Relaxed crystal structures

ScTi2Sn (Cmcm), relaxed in r2SCAN:
{"group": "Cmcm", "cell": {"a": 4.087, "b": 19.675, "c": 4.085}, "sites": [["Sc", "4c", 0, 0.188, 0.25], ["Ti", "4c", 0, 0.5492, 0.25], ["Ti", "4c", 0, 0.9494, 0.25], ["Sn", "4c", 0, 0.3409, 0.25]]}

ScTi2Sn (Cmcm), relaxed in PBEsol:
{"group": "Cmcm", "cell": {"a": 4.047, "b": 19.538, "c": 4.023}, "sites": [["Sc", "4c", 0, 0.1892, 0.25], ["Ti", "4c", 0, 0.5494, 0.25], ["Ti", "4c", 0, 0.9492, 0.25], ["Sn", "4c", 0, 0.3411, 0.25]]}

ScTi3As2 (I4mm), relaxed in r2SCAN:
{"group": "I4mm", "cell": {"a": 3.746, "c": 14.437}, "sites": [["Sc", "2a", 0, 0, 0], ["Ti", "2a", 0, 0, 0.3543], ["Ti", "4b", 0, 0.5, 0.1817], ["As", "2a", 0, 0, 0.5445], ["As", "2a", 0, 0, 0.8148]]}

ScTiN (Pnma), relaxed in r2SCAN:
{"group": "Pnma", "cell": {"a": 5.348, "b": 3.146, "c": 10.165}, "sites": [["Sc", "4c", 0.0832, 0.25, 0.1233], ["Ti", "4c", 0.4189, 0.25, 0.8938], ["N", "4c", 0.2434, 0.25, 0.4974]]}

Sc2TiNi3 (Immm), relaxed in r2SCAN:
{"group": "Immm", "cell": {"a": 3.17, "b": 4.109, "c": 14.016}, "sites": [["Sc", "4i", 0, 0, 0.3277], ["Ti", "2b", 0, 0.5, 0.5], ["Ni", "2d", 0.5, 0, 0.5], ["Ni", "4i", 0, 0, 0.1302]]}

ScNi (Pm-3m), no spin, relaxed in r2SCAN:
{"group": "Pm-3m", "cell": {"a": 3.146}, "sites": [["Sc", "1a", 0, 0, 0], ["Ni", "1b", 0.5, 0.5, 0.5]]}
